Relaxed structures from a DFT study of O on C's site in SiC (P63mc)

They can include metastable forms and reference structures, such as a clean host or a free molecule. Learned potentials proposed many of the starting structures, and made any amorphous part.

A periodic cell (C199OSi200), relaxed in HSE06:
400
Lattice="15.3642 0 0 -7.6821 13.3058 0 0 0 20.1129" pbc="T T T"
Si 9.214 0.002 0
Si 12.286 0.002 -0.002
Si 7.679 2.663 0
Si 10.751 2.663 0
Si 13.823 2.665 -0.002
Si -0.004 5.327 0
Si 3.071 5.323 -0.001
Si 6.144 5.323 -0.001
Si 9.215 5.324 0
Si 12.287 5.325 0
Si -1.541 7.99 0.004
Si 1.534 7.985 0.001
Si 4.607 7.984 -0.001
Si -0.008 10.645 0.004
Si 3.067 10.646 0
C 3.055 0.014 1.864
C 6.146 0.006 1.869
C 9.211 0.001 1.887
C 12.283 0.003 1.884
C 15.353 0.006 1.879
C 1.527 2.67 1.88
C 4.607 2.663 1.884
C 7.678 2.662 1.888
C 10.75 2.664 1.887
C 13.821 2.667 1.884
C -3.078 5.328 1.887
C -0.006 5.33 1.886
C 3.071 5.324 1.885
C 6.144 5.323 1.886
C 9.215 5.325 1.888
C -1.543 7.996 1.897
C 1.533 7.985 1.887
C 4.607 7.984 1.885
C 7.679 7.984 1.884
C 10.749 7.98 1.869
C -0.014 10.644 1.897
C 3.063 10.646 1.886
C 6.133 10.648 1.88
C -3.089 10.654 1.878
C 9.197 10.652 1.864
Si -0.008 1.781 2.511
Si 3.063 1.786 2.504
Si 6.142 1.772 2.517
Si 9.214 1.775 2.517
Si 12.285 1.777 2.514
Si -1.541 4.441 2.515
Si 1.531 4.443 2.512
Si 4.608 4.436 2.514
Si 7.681 4.436 2.518
Si 10.752 4.439 2.517
Si -3.079 7.102 2.516
Si -0.005 7.104 2.519
Si 3.071 7.097 2.514
Si 6.144 7.097 2.514
Si 9.218 7.1 2.517
Si -4.64 9.754 2.471
Si -1.558 9.77 2.529
Si 1.528 9.758 2.519
Si 4.6 9.758 2.512
Si 7.667 9.759 2.504
Si -6.158 12.426 2.499
Si -3.085 12.447 2.472
Si -0.008 12.421 2.516
Si 3.065 12.42 2.515
Si 6.136 12.422 2.511
C -4.665 9.754 4.341
C -3.098 12.468 4.341
C -0.009 1.783 4.403
C 3.059 1.796 4.393
C 6.142 1.76 4.415
C 9.215 1.772 4.408
C 12.286 1.777 4.406
C -1.54 4.443 4.407
C 1.532 4.447 4.403
C 4.612 4.433 4.407
C 7.686 4.433 4.411
C 10.755 4.439 4.408
C -3.074 7.107 4.409
C -0.006 7.111 4.409
C 3.075 7.095 4.406
C 6.149 7.095 4.407
C 9.228 7.106 4.415
C 1.521 9.755 4.409
C 4.596 9.756 4.403
C 7.657 9.758 4.393
C -6.162 12.428 4.393
C -0.01 12.415 4.409
C 3.064 12.417 4.407
C 6.134 12.422 4.403
C -1.597 9.793 4.46
Si -3.191 10.713 4.879
Si 3.049 0.03 5.003
Si 12.281 0.002 5.028
Si 15.349 0.009 5.023
Si 1.526 2.676 5.023
Si 4.608 2.657 5.027
Si 7.678 2.654 5.032
Si 10.75 2.664 5.028
Si 13.82 2.669 5.028
Si -3.074 5.331 5.031
Si -0.004 5.332 5.03
Si 3.076 5.321 5.027
Si 6.149 5.32 5.029
Si 9.223 5.329 5.032
Si -4.596 8.01 5.036
Si -1.544 7.991 5.045
Si 1.54 7.981 5.031
Si 4.612 7.981 5.027
Si 7.685 7.987 5.027
Si -0.011 10.648 5.045
Si 3.063 10.643 5.03
Si 6.128 10.646 5.023
Si 9.18 10.65 5.003
Si -1.553 13.281 5.036
Si 1.528 13.302 5.031
O -3.573 10.933 6.494
C 12.28 0.002 6.914
C 15.343 0.012 6.91
C 3.026 0.056 6.894
C 4.615 2.639 6.913
C 7.675 2.635 6.917
C 1.527 2.677 6.909
C 10.752 2.663 6.914
C 13.82 2.67 6.914
C -3.066 5.333 6.916
C 0.012 5.316 6.915
C 3.088 5.309 6.913
C 6.157 5.315 6.915
C 9.238 5.341 6.917
C -1.477 7.947 6.919
C 1.572 7.963 6.916
C 4.628 7.977 6.913
C 7.704 7.989 6.913
C -4.523 8.083 6.929
C 0.061 10.612 6.92
C 3.085 10.637 6.915
C 6.127 10.645 6.909
C 9.146 10.657 6.895
C -1.579 13.181 6.93
C 1.531 13.294 6.916
Si 7.654 0.834 7.545
Si 1.506 0.918 7.538
Si 4.605 0.854 7.541
Si 10.744 0.888 7.544
Si 13.812 0.896 7.541
Si 3.079 3.536 7.541
Si 6.148 3.536 7.541
Si 9.219 3.548 7.543
Si -0.003 3.553 7.543
Si 12.285 3.557 7.544
Si -1.519 6.197 7.549
Si 1.553 6.195 7.544
Si 4.621 6.202 7.542
Si 7.693 6.213 7.541
Si 10.787 6.26 7.545
Si 0.046 8.844 7.545
Si 3.094 8.863 7.544
Si 6.159 8.871 7.541
Si 9.245 8.891 7.541
Si 1.556 11.522 7.549
Si 4.604 11.532 7.543
Si 7.64 11.542 7.538
Si -4.751 11.614 7.462
Si -2.882 8.945 7.639
Si -1.505 11.329 7.639
C 1.537 0.883 9.429
C 4.618 0.876 9.432
C 7.683 0.878 9.436
C 10.754 0.886 9.436
C 13.826 0.888 9.433
C 0.004 3.543 9.435
C 3.078 3.54 9.433
C 6.149 3.543 9.433
C 9.22 3.547 9.434
C 12.292 3.549 9.436
C -1.524 6.201 9.441
C 1.546 6.201 9.437
C 4.617 6.205 9.434
C 7.688 6.209 9.433
C 10.763 6.213 9.436
C 0.015 8.862 9.441
C 3.085 8.866 9.437
C 6.155 8.87 9.433
C 9.232 8.868 9.432
C -4.58 11.514 9.356
C 1.55 11.525 9.441
C 4.615 11.531 9.435
C 7.686 11.533 9.429
C -3.05 8.846 9.502
C -1.504 11.524 9.502
Si -6.133 10.641 10.033
Si -4.6 13.296 10.033
Si -0.001 0 10.053
Si 12.291 -0.001 10.056
Si -1.536 2.661 10.056
Si 1.54 2.657 10.055
Si 4.615 2.653 10.053
Si 7.685 2.655 10.052
Si 10.756 2.66 10.056
Si -3.066 5.323 10.058
Si 0.01 5.315 10.06
Si 3.082 5.315 10.056
Si 6.153 5.318 10.054
Si 9.225 5.323 10.052
Si -4.6 7.977 10.07
Si -1.513 7.967 10.082
Si 1.55 7.975 10.06
Si 4.62 7.979 10.056
Si 7.692 7.983 10.053
Si -3.052 10.632 10.064
Si 0.026 10.632 10.082
Si 3.083 10.64 10.06
Si 6.151 10.643 10.055
Si -1.526 13.301 10.07
Si 1.539 13.3 10.058
C 0.001 -0.001 11.939
C 12.293 -0.001 11.942
C -1.535 2.66 11.942
C 1.54 2.658 11.94
C 4.614 2.656 11.94
C 7.685 2.658 11.94
C 10.757 2.66 11.942
C -3.069 5.322 11.944
C 0.007 5.319 11.946
C 3.079 5.318 11.942
C 6.151 5.319 11.94
C 9.223 5.321 11.94
C 1.546 7.978 11.947
C 4.617 7.98 11.942
C 7.688 7.982 11.94
C -6.136 10.647 11.925
C -3.075 10.646 11.95
C 3.079 10.64 11.946
C 6.15 10.643 11.94
C -4.607 13.296 11.925
C 1.539 13.302 11.944
C 6.148 0.001 11.954
C -4.608 7.981 11.954
C -1.523 7.977 11.961
C 0.013 10.636 11.961
Si 0.002 1.773 12.569
Si 3.076 1.768 12.562
Si 6.149 1.773 12.574
Si 9.221 1.772 12.571
Si 12.293 1.773 12.57
Si -1.532 4.434 12.572
Si 1.542 4.432 12.572
Si 4.614 4.431 12.569
Si 7.687 4.432 12.568
Si 10.758 4.434 12.571
Si -3.068 7.095 12.577
Si 0.011 7.091 12.581
Si 3.081 7.092 12.572
Si 6.152 7.094 12.569
Si 9.221 7.094 12.574
Si -4.607 9.756 12.573
Si -1.532 9.755 12.576
Si 1.546 9.75 12.581
Si 4.615 9.754 12.572
Si 7.689 9.758 12.562
Si -6.143 12.417 12.562
Si -3.071 12.417 12.573
Si 0.004 12.415 12.577
Si 3.076 12.416 12.572
Si 6.147 12.418 12.569
C 0 1.774 14.46
C 3.074 1.771 14.456
C 6.148 1.775 14.465
C 9.22 1.773 14.463
C 12.292 1.774 14.463
C -1.534 4.435 14.464
C 1.539 4.434 14.463
C 4.612 4.434 14.461
C 7.684 4.434 14.461
C 10.757 4.435 14.463
C -3.071 7.095 14.467
C 0.005 7.094 14.471
C 3.077 7.094 14.465
C 6.148 7.095 14.461
C 9.219 7.094 14.465
C -4.61 9.757 14.464
C -1.536 9.757 14.467
C 1.541 9.754 14.471
C 4.612 9.756 14.463
C 7.685 9.758 14.456
C -6.145 12.418 14.456
C -3.073 12.419 14.464
C 0.002 12.417 14.467
C 3.074 12.417 14.464
C 6.146 12.418 14.46
Si 0 0 15.079
Si 3.072 -0.001 15.081
Si 6.146 0 15.084
Si 9.22 -0.001 15.085
Si 12.292 -0.001 15.083
Si -1.536 2.661 15.083
Si 1.538 2.66 15.08
Si 4.61 2.66 15.081
Si 7.684 2.661 15.084
Si 10.756 2.661 15.084
Si -3.071 5.322 15.085
Si 0.002 5.321 15.087
Si 3.076 5.321 15.084
Si 6.148 5.321 15.082
Si 9.219 5.321 15.084
Si -4.609 7.983 15.084
Si -1.534 7.982 15.086
Si 1.541 7.981 15.09
Si 4.612 7.982 15.084
Si 7.683 7.983 15.081
Si -6.145 10.645 15.081
Si -3.073 10.645 15.084
Si 0.002 10.643 15.086
Si 3.075 10.643 15.087
Si 6.147 10.644 15.08
C 3.07 0.002 16.966
C 6.145 0.001 16.97
C 9.218 0 16.971
C 12.289 0.001 16.969
C 15.361 0.002 16.964
C -1.538 2.662 16.969
C 1.535 2.663 16.967
C 4.608 2.662 16.967
C 7.682 2.662 16.969
C 10.754 2.662 16.971
C -3.073 5.323 16.971
C -0.001 5.323 16.973
C 3.073 5.323 16.97
C 6.145 5.322 16.969
C 9.217 5.322 16.969
C -4.61 7.984 16.97
C -1.536 7.984 16.972
C 1.537 7.983 16.975
C 4.609 7.983 16.97
C 7.68 7.984 16.967
C -3.075 10.646 16.969
C -0.001 10.644 16.972
C 3.072 10.645 16.973
C 6.143 10.645 16.967
C 9.215 10.646 16.966
Si 1.532 0.889 17.592
Si 4.607 0.889 17.594
Si 7.682 0.889 17.597
Si 10.753 0.888 17.599
Si 13.825 0.889 17.596
Si -0.002 3.549 17.598
Si 3.072 3.549 17.597
Si 6.145 3.549 17.597
Si 9.217 3.549 17.6
Si 12.29 3.549 17.599
Si -1.538 6.211 17.601
Si 1.536 6.209 17.601
Si 4.609 6.209 17.599
Si 7.681 6.21 17.597
Si 10.753 6.209 17.597
Si -3.074 8.871 17.597
Si -0.001 8.871 17.602
Si 3.073 8.871 17.601
Si 6.145 8.871 17.597
Si 9.216 8.871 17.594
Si -4.612 11.533 17.593
Si -1.538 11.532 17.597
Si 1.534 11.532 17.601
Si 4.607 11.533 17.598
Si 7.678 11.534 17.592
C 1.527 0.893 19.482
C 4.605 0.89 19.485
C 7.681 0.891 19.487
C 10.75 0.889 19.491
C 13.821 0.891 19.488
C 3.07 3.55 19.489
C 6.143 3.55 19.49
C -0.005 3.553 19.489
C 9.215 3.55 19.492
C 12.287 3.551 19.491
C -1.54 6.215 19.495
C 1.534 6.211 19.493
C 4.608 6.21 19.491
C 7.68 6.211 19.49
C 10.751 6.208 19.487
C -3.077 8.873 19.489
C -0.003 8.872 19.495
C 3.07 8.872 19.493
C 6.143 8.872 19.489
C 9.214 8.872 19.485
C -4.616 11.536 19.484
C -1.54 11.534 19.489
C 1.53 11.532 19.495
C 4.603 11.534 19.489
C 7.672 11.537 19.482
Si 3.063 0.007 20.097
Si 6.145 0.005 20.101
Si 15.356 0.005 20.106
Si 1.53 2.666 20.107
Si 4.607 2.663 20.11
Si 7.679 7.984 20.11
Si 10.75 7.981 20.101
Si -3.079 10.648 20.103
Si 6.138 10.648 20.107
Si 9.207 10.65 20.097

A periodic cell (C199OSi200, charge +2), relaxed in DD-r2SCAN (15.1% exact exchange):
400
Lattice="15.3472 0 0 -7.6736 13.2911 0 0 0 20.0951" pbc="T T T"
C 0 0.002 1.884
C 6.138 0 1.884
C 9.209 0 1.884
C -1.535 2.659 1.883
C 1.534 2.659 1.883
C 4.604 2.658 1.884
C 7.673 2.659 1.884
C 10.743 2.658 1.884
C -3.069 5.317 1.883
C 0 5.317 1.883
C 3.069 5.317 1.883
C 6.139 5.319 1.885
C 9.207 5.319 1.885
C -4.603 7.974 1.884
C -1.535 7.975 1.883
C 1.534 7.975 1.883
C 4.603 7.974 1.884
C 7.673 7.98 1.905
C -3.072 10.632 1.885
C 0 10.633 1.884
C 3.071 10.632 1.885
C 6.143 10.631 1.905
C 9.204 10.631 1.905
C -4.606 13.29 1.885
C 4.606 13.29 1.885
Si 7.673 9.747 2.382
Si 0 1.78 2.509
Si 3.068 1.776 2.508
Si 6.139 1.772 2.51
Si 9.208 1.772 2.51
Si 12.278 1.776 2.508
Si -1.534 4.431 2.51
Si 1.533 4.431 2.51
Si 4.6 4.429 2.508
Si 7.673 4.428 2.509
Si 10.746 4.429 2.508
Si -3.063 7.085 2.509
Si 0 7.087 2.51
Si 3.062 7.085 2.509
Si 6.126 7.082 2.502
Si 9.221 7.082 2.502
Si -4.593 9.739 2.502
Si -1.532 9.745 2.508
Si 1.532 9.745 2.508
Si 4.592 9.739 2.502
Si -6.14 12.419 2.502
Si -3.067 12.407 2.509
Si 0 12.405 2.51
Si 3.067 12.407 2.509
Si 6.14 12.419 2.502
C 0 1.77 4.401
C 3.065 1.77 4.4
C 6.138 1.773 4.401
C 9.209 1.773 4.401
C 12.282 1.77 4.4
C -1.535 4.431 4.401
C 1.534 4.431 4.401
C 4.604 4.435 4.4
C 7.673 4.433 4.401
C 10.743 4.435 4.4
C -3.071 7.09 4.401
C 0 7.089 4.401
C 3.071 7.09 4.401
C 6.142 7.11 4.397
C 9.205 7.11 4.397
C -4.625 9.739 4.397
C -1.539 9.745 4.4
C 1.538 9.745 4.4
C 4.624 9.739 4.397
O 7.673 9.747 4.405
C -6.156 12.391 4.397
C -3.072 12.404 4.401
C 0 12.404 4.401
C 3.072 12.404 4.401
C 6.156 12.391 4.397
Si 0 0.015 5.036
Si 3.081 0.008 5.028
Si 6.142 0.002 5.025
Si 9.205 0.002 5.025
Si 12.265 0.008 5.028
Si -1.535 2.662 5.026
Si 1.534 2.662 5.026
Si 4.606 2.657 5.025
Si 7.673 2.654 5.025
Si 10.741 2.657 5.025
Si -3.066 5.315 5.026
Si 0 5.317 5.025
Si 3.066 5.315 5.026
Si 6.138 5.302 5.028
Si 9.209 5.302 5.028
Si -4.591 7.967 5.036
Si -1.532 7.973 5.026
Si 1.531 7.973 5.026
Si 4.591 7.967 5.036
Si -3.057 10.64 5.028
Si 0 10.635 5.025
Si 3.056 10.64 5.028
Si 7.673 7.866 5.06
Si -6.045 10.688 5.06
Si 6.044 10.688 5.06
C 0 0.002 6.908
C 3.067 -0.001 6.905
C 6.138 0 6.906
C 9.209 0 6.906
C 12.28 -0.001 6.905
C -1.535 2.659 6.907
C 1.534 2.659 6.907
C 4.603 2.659 6.906
C 7.673 2.659 6.906
C 10.744 2.659 6.906
C -3.069 5.317 6.907
C 0 5.317 6.907
C 3.068 5.317 6.907
C 6.138 5.319 6.905
C 9.209 5.319 6.905
C -4.603 7.974 6.908
C -1.535 7.974 6.907
C 1.534 7.974 6.907
C 4.602 7.974 6.908
C 7.673 7.993 6.892
C -3.072 10.631 6.905
C 0 10.632 6.906
C 3.071 10.631 6.905
C 6.154 10.624 6.892
C 9.192 10.624 6.892
Si 1.536 0.893 7.543
Si 4.607 0.889 7.54
Si 7.673 0.886 7.539
Si 10.739 0.889 7.54
Si 13.81 0.893 7.543
Si 0 3.547 7.54
Si 3.069 3.545 7.54
Si 6.138 3.54 7.54
Si 9.208 3.54 7.54
Si 12.278 3.545 7.54
Si -1.533 6.202 7.54
Si 1.533 6.202 7.54
Si 4.599 6.198 7.543
Si 7.673 6.188 7.541
Si 10.748 6.198 7.543
Si -3.063 8.859 7.543
Si 0 8.86 7.54
Si 3.062 8.859 7.543
Si 6.126 8.854 7.545
Si 9.221 8.854 7.545
Si -4.592 11.526 7.541
Si -1.531 11.521 7.54
Si 1.531 11.521 7.54
Si 4.591 11.526 7.541
Si 7.673 11.534 7.545
C 1.534 0.887 9.426
C 4.603 0.886 9.425
C 7.673 0.886 9.426
C 10.743 0.886 9.425
C 13.813 0.887 9.426
C 0 3.545 9.427
C 3.069 3.545 9.426
C 6.139 3.545 9.425
C 9.208 3.545 9.425
C 12.278 3.545 9.426
C -1.535 6.203 9.427
C 1.534 6.203 9.427
C 4.603 6.203 9.426
C 7.673 6.208 9.421
C 10.743 6.203 9.426
C -3.07 8.86 9.426
C 0 8.861 9.426
C 3.069 8.86 9.426
C 6.139 8.861 9.421
C 9.207 8.861 9.421
C -4.609 11.517 9.421
C -1.536 11.519 9.425
C 1.535 11.519 9.425
C 4.608 11.517 9.421
C 7.673 11.518 9.421
Si 3.069 0.003 10.05
Si 12.278 0.003 10.05
Si 6.136 5.316 10.05
Si 9.21 5.316 10.05
Si -3.068 10.632 10.05
Si 3.067 10.632 10.05
Si 0 0.004 10.051
Si 6.139 0 10.05
Si 9.208 0 10.05
Si -1.535 2.661 10.051
Si 1.534 2.661 10.051
Si 4.603 2.659 10.05
Si 7.673 2.658 10.05
Si 10.743 2.659 10.05
Si -3.068 5.316 10.051
Si 0 5.317 10.051
Si 3.067 5.316 10.051
Si -4.601 7.973 10.051
Si -1.533 7.973 10.051
Si 1.533 7.973 10.051
Si 4.601 7.973 10.051
Si 7.673 7.975 10.052
Si -6.14 10.633 10.052
Si 0 10.632 10.05
Si 6.139 10.633 10.052
C 0 -0.001 11.93
C 3.069 -0.001 11.93
C 6.139 0 11.931
C 9.208 0 11.931
C 12.277 -0.001 11.93
C -1.535 2.658 11.932
C 1.535 2.658 11.932
C 4.604 2.658 11.931
C 7.673 2.658 11.931
C 10.742 2.658 11.931
C -3.07 5.317 11.932
C 0 5.317 11.932
C 3.069 5.317 11.932
C 6.139 5.317 11.93
C 9.207 5.317 11.93
C -4.605 7.975 11.93
C -1.535 7.975 11.932
C 1.535 7.975 11.932
C 4.605 7.975 11.93
C 7.673 7.975 11.93
C -6.14 10.633 11.93
C -3.071 10.634 11.93
C 0 10.633 11.931
C 3.07 10.634 11.93
C 6.139 10.633 11.93
Si 0 1.773 12.561
Si 3.069 1.773 12.561
Si 6.139 1.772 12.561
Si 9.208 1.772 12.561
Si 12.277 1.773 12.561
Si -1.535 4.431 12.561
Si 1.534 4.431 12.561
Si 4.604 4.43 12.561
Si 7.673 4.43 12.561
Si 10.743 4.43 12.561
Si -3.069 7.088 12.561
Si 0 7.089 12.561
Si 3.068 7.088 12.561
Si 6.138 7.088 12.561
Si 9.208 7.088 12.561
Si -4.604 9.747 12.561
Si -1.535 9.747 12.561
Si 1.534 9.747 12.561
Si 4.603 9.747 12.561
Si 7.673 9.747 12.561
Si -6.139 12.406 12.561
Si -3.069 12.406 12.561
Si 0 12.405 12.561
Si 3.068 12.406 12.561
Si 6.138 12.406 12.561
C 0 1.772 14.45
C -3.07 7.089 14.45
C 3.069 7.089 14.45
C 6.139 7.089 14.45
C 9.208 7.089 14.45
C -4.605 9.747 14.45
C 4.604 9.747 14.45
C 7.673 9.747 14.45
C -6.139 12.405 14.45
C 6.139 12.405 14.45
C 3.069 1.772 14.45
C 6.139 1.772 14.45
C 9.208 1.772 14.45
C 12.277 1.772 14.45
C -1.535 4.43 14.45
C 1.535 4.43 14.45
C 4.604 4.431 14.45
C 7.673 4.431 14.45
C 10.742 4.431 14.45
C 0 7.089 14.45
C -1.535 9.747 14.45
C 1.535 9.747 14.45
C -3.07 12.405 14.45
C 0 12.405 14.45
C 3.069 12.405 14.45
Si 0 0.001 15.069
Si 3.07 0 15.07
Si 6.139 0 15.07
Si 9.208 0 15.07
Si 12.277 0 15.07
Si -1.535 2.659 15.069
Si 1.535 2.659 15.069
Si 4.604 2.658 15.07
Si 7.673 2.658 15.07
Si 10.742 2.658 15.07
Si -3.07 5.316 15.069
Si 0 5.317 15.07
Si 3.069 5.316 15.069
Si 6.139 5.316 15.07
Si 9.208 5.316 15.07
Si -4.604 7.975 15.069
Si -1.535 7.975 15.069
Si 1.534 7.975 15.069
Si 4.603 7.975 15.069
Si 7.673 7.974 15.068
Si -6.139 10.633 15.068
Si -3.069 10.634 15.07
Si 0 10.634 15.07
Si 3.069 10.634 15.07
Si 6.138 10.633 15.068
C 0 0 16.956
C 3.069 0 16.957
C 6.139 0 16.956
C 9.208 0 16.956
C 12.278 0 16.957
C -1.535 2.658 16.955
C 1.534 2.658 16.955
C 4.604 2.658 16.956
C 7.673 2.658 16.956
C 10.743 2.658 16.956
C -3.07 5.317 16.955
C 0 5.317 16.955
C 3.069 5.317 16.955
C 6.139 5.317 16.957
C 9.208 5.317 16.957
C -4.604 7.975 16.956
C -1.535 7.975 16.955
C 1.534 7.975 16.955
C 4.604 7.975 16.956
C 7.673 7.975 16.957
C -6.139 10.633 16.957
C -3.07 10.633 16.957
C 0 10.633 16.956
C 3.07 10.633 16.957
C 6.139 10.633 16.957
Si 1.535 0.888 17.58
Si 4.605 0.887 17.581
Si 7.673 0.886 17.581
Si 10.742 0.887 17.581
Si 13.812 0.888 17.58
Si 0 3.545 17.58
Si 3.069 3.544 17.58
Si 6.139 3.544 17.581
Si 9.208 3.544 17.581
Si 12.277 3.544 17.58
Si -1.535 6.202 17.58
Si 1.534 6.202 17.58
Si 4.603 6.202 17.579
Si 7.673 6.202 17.579
Si 10.744 6.202 17.579
Si -3.068 8.861 17.58
Si 0 8.861 17.58
Si 3.068 8.861 17.58
Si 6.137 8.86 17.576
Si 9.209 8.86 17.576
Si -4.604 11.519 17.579
Si -1.534 11.52 17.581
Si 1.534 11.52 17.581
Si 4.603 11.519 17.579
Si 7.673 11.521 17.576
C 1.534 0.887 19.474
C 4.604 0.886 19.475
C 7.673 0.886 19.474
C 10.743 0.886 19.475
C 13.812 0.887 19.474
C 0 3.545 19.473
C 3.069 3.544 19.473
C 6.139 3.545 19.475
C 9.208 3.545 19.475
C 12.277 3.544 19.473
C -1.535 6.203 19.473
C 1.534 6.203 19.473
C 4.604 6.203 19.474
C 7.673 6.204 19.48
C 10.743 6.203 19.474
C -3.069 8.861 19.474
C 0 8.861 19.473
C 3.069 8.861 19.474
C 6.138 8.861 19.476
C 9.208 8.861 19.476
C -4.606 11.518 19.48
C -1.536 11.519 19.475
C 1.535 11.519 19.475
C 4.605 11.518 19.48
C 7.673 11.52 19.476
Si 0 0.007 20.086
Si 3.069 0.004 20.09
Si 6.139 0 20.092
Si 9.208 0 20.092
Si 12.277 0.004 20.09
Si -1.535 2.661 20.09
Si 1.534 2.661 20.09
Si 4.603 2.659 20.091
Si 7.673 2.658 20.091
Si 10.744 2.659 20.091
Si -3.067 5.316 20.09
Si 0 5.317 20.091
Si 3.067 5.316 20.09
Si 6.135 5.315 20.09
Si 9.211 5.315 20.09
Si -4.599 7.972 20.086
Si -1.533 7.973 20.09
Si 1.532 7.973 20.09
Si 4.598 7.972 20.086
Si 7.673 7.974 20.074
Si -6.139 10.633 20.074
Si -3.066 10.631 20.09
Si 0 10.632 20.091
Si 3.066 10.631 20.09
Si 6.138 10.633 20.074
